Relaxed structures: P6/mmm TaB2(10-11) on Fm-3m Al(110)

7 cells of TaB2(10-11) on 8 of Al(110), with [10-1-2] along [1-1-4]; the film is strained by +1.0% and −3.4% in the plane and +0.6% along its normal. The learned potential PET-MAD placed the film on the substrate, for up to three pairs of terminations. DFT then relaxed up to 6 Å on each side of the interface, with the rest of the substrate held and the rest of the film rigid, and the same atoms of each slab alone.

The interface (72 Al, 84 B and 42 Ta atoms), relaxed in r2SCAN+rVV10:
198
Lattice="2.8127 7.9555 0 -11.2508 0 0 0 0 38.4" pbc="T T F"
Al -8.438 0.001 7.196
Al -5.626 0.001 7.196
Al -2.813 0.001 7.196
Al 0 0.001 7.196
Al -8.438 3.978 7.196
Al -5.626 3.978 7.196
Al -2.813 3.978 7.196
Al 0 3.978 7.196
Al -9.845 1.988 8.515
Al -7.033 1.988 8.515
Al -4.22 1.988 8.515
Al -1.407 1.988 8.515
Al -7.033 5.965 8.515
Al -4.22 5.965 8.515
Al -1.407 5.965 8.515
Al 1.406 5.965 8.515
Al -8.437 3.976 9.988
Al -5.624 3.976 9.988
Al -2.812 3.976 9.988
Al 0.001 3.976 9.988
Al -8.437 7.954 9.988
Al -5.624 7.954 9.988
Al -2.812 7.954 9.988
Al 0.001 7.954 9.988
Al -9.843 1.987 11.357
Al -7.031 1.987 11.357
Al -4.218 1.987 11.357
Al -1.405 1.987 11.357
Al -7.031 5.965 11.357
Al -4.218 5.965 11.357
Al -1.405 5.965 11.357
Al 1.407 5.965 11.357
Al -8.438 0 12.798
Al -5.625 0 12.798
Al -2.813 0 12.798
Al 0 0 12.798
Al -8.438 3.978 12.798
Al -5.625 3.978 12.798
Al -2.813 3.978 12.798
Al 0 3.978 12.798
Al -9.863 1.99 14.174
Al -7.062 1.98 14.211
Al -4.247 1.987 14.202
Al -1.427 2.004 14.195
Al -7.057 5.96 14.19
Al -4.247 5.958 14.21
Al -1.429 5.977 14.196
Al 1.388 5.974 14.186
Al -2.854 0.026 15.567
Al -0.047 0.007 15.576
Al -8.481 3.959 15.596
Al -5.674 3.962 15.607
Al -2.86 3.985 15.577
Al -0.04 4.005 15.569
Al -5.669 7.929 15.595
Al -2.859 7.953 15.604
Al -9.905 1.972 16.924
Al -7.094 5.927 16.939
Al -7.067 1.933 16.985
Al -4.287 2.016 17.041
Al -1.433 2.045 17.009
Al -4.261 5.952 17.009
Al -1.444 6.01 17.025
Al 1.371 5.996 16.983
Al -2.822 0.116 18.291
Al -2.824 4.004 18.346
Al -0.059 4.056 18.325
Al -8.532 3.808 18.378
Al -5.679 7.895 18.369
Al 2.73 7.919 18.365
Al -5.66 4.04 18.475
Al -2.804 7.92 18.494
B -6.271 1.064 20.323
B -9.079 2.193 20.302
B -0.66 3.295 20.314
B -3.466 4.463 20.334
B -6.268 5.596 20.299
B 2.164 6.72 20.3
B -0.66 7.852 20.326
Ta -1.464 1.054 20.699
Ta -4.293 2.22 20.669
Ta -7.088 3.35 20.724
Ta 1.351 4.471 20.713
Ta -1.475 5.61 20.676
Ta -4.286 6.769 20.696
Ta -7.082 7.888 20.719
B 0.564 2.192 20.839
B -7.875 5.62 20.843
B -7.878 1.092 20.86
B -2.255 3.322 20.881
B -5.066 4.503 20.897
B 0.561 6.728 20.85
B -2.254 7.894 20.91
B -8.247 0.022 22.366
B 0.188 1.163 22.365
B -2.63 2.29 22.356
B -5.432 3.424 22.364
B -8.249 4.573 22.371
B 0.183 5.706 22.358
B -2.626 6.834 22.359
Ta -3.419 0.029 22.732
Ta -6.232 1.16 22.738
Ta -9.051 2.301 22.748
Ta -0.609 3.439 22.733
Ta -3.417 4.573 22.734
Ta -6.236 5.704 22.744
Ta 2.2 6.849 22.737
B -9.844 0.057 23.077
B -1.407 1.191 23.063
B -4.218 2.326 23.053
B -7.03 3.467 23.076
B 1.404 4.602 23.072
B -1.406 5.735 23.053
B -4.219 6.875 23.064
B -1.794 0.114 24.447
B -4.605 1.252 24.445
B -1.793 4.661 24.444
B -4.604 5.797 24.449
B -7.416 2.388 24.454
B 1.019 3.525 24.453
B -7.418 6.936 24.454
Ta -8.206 0.142 24.816
Ta 0.229 1.278 24.821
Ta -2.583 2.415 24.815
Ta -5.394 3.551 24.816
Ta -8.208 4.689 24.819
Ta 0.23 5.823 24.817
Ta -2.583 6.961 24.815
B -3.38 0.164 25.166
B -6.193 1.301 25.166
B -9.006 2.437 25.166
B -0.568 3.574 25.166
B -3.38 4.71 25.166
B -6.193 5.847 25.166
B 2.245 6.983 25.166
B -6.563 0.253 26.557
B -9.375 1.389 26.557
B -0.937 2.526 26.557
B -3.75 3.662 26.557
B -6.563 4.799 26.557
B 1.875 5.935 26.557
B -0.937 7.072 26.557
Ta -1.727 0.278 26.908
Ta -4.54 1.414 26.908
Ta -7.352 2.551 26.908
Ta 1.085 3.687 26.908
Ta -1.727 4.824 26.908
Ta -4.54 5.96 26.908
Ta -7.353 7.097 26.908
B -8.149 0.298 27.252
B 0.289 1.434 27.252
B -2.524 2.571 27.252
B -5.337 3.707 27.252
B -8.149 4.844 27.252
B 0.289 5.98 27.252
B -2.524 7.117 27.252
B -0.081 0.352 28.645
B -2.894 1.489 28.645
B -5.707 2.625 28.645
B -8.519 3.762 28.645
B -0.081 4.898 28.645
B -2.894 6.035 28.645
B -5.707 7.171 28.645
Ta -6.499 0.375 28.974
Ta -9.311 1.511 28.974
Ta -0.873 2.648 28.974
Ta -3.686 3.784 28.974
Ta -6.499 4.921 28.974
Ta 1.939 6.057 28.974
Ta -0.873 7.194 28.974
B -1.681 0.37 29.328
B -4.494 1.506 29.328
B -7.306 2.643 29.328
B 1.132 3.779 29.328
B -1.681 4.916 29.328
B -4.494 6.052 29.328
B -7.306 7.189 29.328
Ta -0.022 0.474 30.968
Ta -2.834 1.611 30.968
Ta -5.647 2.747 30.968
Ta -8.46 3.884 30.968
Ta -0.022 5.02 30.968
Ta -2.834 6.157 30.968
Ta -5.647 7.293 30.968
B -4.849 0.483 31.126
B -7.661 1.62 31.126
B 0.777 2.756 31.126
B -2.036 3.893 31.126
B -4.849 5.029 31.126
B -7.661 6.166 31.126
B 0.777 7.302 31.126
B -6.482 0.44 31.389
B -9.295 1.577 31.389
B -0.857 2.713 31.389
B -3.669 3.85 31.389
B -6.482 4.986 31.389
B 1.956 6.122 31.389
B -0.857 7.259 31.389

The strained slab of P6/mmm TaB2(10-11) alone (84 B and 42 Ta atoms), relaxed in r2SCAN+rVV10:
126
Lattice="2.8127 7.9555 0 -11.2508 0 0 0 0 25.6" pbc="T T F"
B -6.318 1.108 7.253
B -9.129 2.245 7.253
B -0.692 3.381 7.253
B -3.504 4.517 7.253
B -6.317 5.655 7.253
B 2.121 6.79 7.254
B -0.691 7.927 7.253
B 0.494 2.222 7.542
B -5.132 4.495 7.545
B -2.319 7.905 7.541
B -7.944 1.085 7.56
B -2.319 3.359 7.557
B -7.944 5.632 7.556
B 0.494 6.768 7.557
Ta -1.52 1.091 7.686
Ta -4.335 2.228 7.686
Ta -7.146 3.365 7.686
Ta 1.291 4.5 7.686
Ta -1.522 5.638 7.686
Ta -4.333 6.773 7.686
Ta -7.148 7.911 7.686
B -8.306 0.048 9.329
B 0.132 1.184 9.33
B -2.681 2.321 9.329
B -5.494 3.457 9.33
B -8.306 4.594 9.329
B 0.132 5.73 9.329
B -2.681 6.866 9.33
Ta -3.487 0.045 9.684
Ta -6.3 1.182 9.684
Ta -9.113 2.318 9.684
Ta -0.675 3.455 9.684
Ta -3.487 4.591 9.684
Ta -6.3 5.727 9.684
Ta 2.138 6.864 9.684
B -9.91 0.064 10.008
B -1.472 1.2 10.008
B -4.285 2.336 10.007
B -7.097 3.473 10.008
B 1.34 4.609 10.007
B -1.472 5.746 10.008
B -4.285 6.882 10.007
B -1.858 0.117 11.393
B -4.67 1.253 11.393
B -7.483 2.389 11.393
B 0.955 3.526 11.393
B -1.857 4.662 11.393
B -4.67 5.799 11.393
B -7.483 6.935 11.393
Ta -8.276 0.134 11.762
Ta 0.162 1.27 11.762
Ta -2.65 2.407 11.762
Ta -5.463 3.543 11.762
Ta -8.276 4.68 11.762
Ta 0.162 5.816 11.762
Ta -2.65 6.953 11.762
B -3.446 0.159 12.107
B -6.259 1.296 12.107
B -9.071 2.432 12.107
B -0.633 3.569 12.107
B -3.446 4.705 12.107
B -6.259 5.842 12.107
B 2.179 6.978 12.107
B -6.628 0.248 13.498
B -9.441 1.384 13.498
B -1.003 2.521 13.498
B -3.816 3.657 13.498
B -6.628 4.794 13.498
B 1.81 5.93 13.498
B -1.003 7.067 13.498
Ta -1.793 0.273 13.849
Ta -4.605 1.409 13.849
Ta -7.418 2.546 13.849
Ta 1.02 3.682 13.849
Ta -1.793 4.819 13.849
Ta -4.605 5.955 13.849
Ta -7.418 7.092 13.849
B -8.215 0.293 14.193
B 0.223 1.43 14.193
B -2.59 2.566 14.193
B -5.402 3.703 14.193
B -8.215 4.839 14.193
B 0.223 5.976 14.193
B -2.59 7.112 14.193
B -0.147 0.347 15.586
B -2.96 1.484 15.586
B -5.772 2.62 15.586
B -8.585 3.757 15.586
B -0.147 4.893 15.586
B -2.96 6.03 15.586
B -5.772 7.166 15.586
Ta -6.564 0.37 15.915
Ta -9.377 1.506 15.915
Ta -0.939 2.643 15.915
Ta -3.752 3.779 15.915
Ta -6.564 4.916 15.915
Ta 1.874 6.052 15.915
Ta -0.939 7.189 15.915
B -1.747 0.365 16.268
B -4.559 1.501 16.268
B -7.372 2.638 16.268
B 1.066 3.774 16.268
B -1.747 4.911 16.268
B -4.559 6.047 16.268
B -7.372 7.184 16.268
Ta -0.087 0.47 17.909
Ta -2.9 1.606 17.909
Ta -5.713 2.743 17.909
Ta -8.525 3.879 17.909
Ta -0.088 5.016 17.909
Ta -2.9 6.152 17.909
Ta -5.713 7.289 17.909
B -4.914 0.479 18.067
B -7.727 1.615 18.067
B 0.711 2.752 18.067
B -2.102 3.888 18.067
B -4.914 5.025 18.067
B -7.727 6.161 18.067
B 0.711 7.298 18.067
B -6.548 0.435 18.33
B -9.36 1.572 18.33
B -0.922 2.708 18.33
B -3.735 3.845 18.33
B -6.548 4.981 18.33
B 1.89 6.118 18.33
B -0.922 7.254 18.33
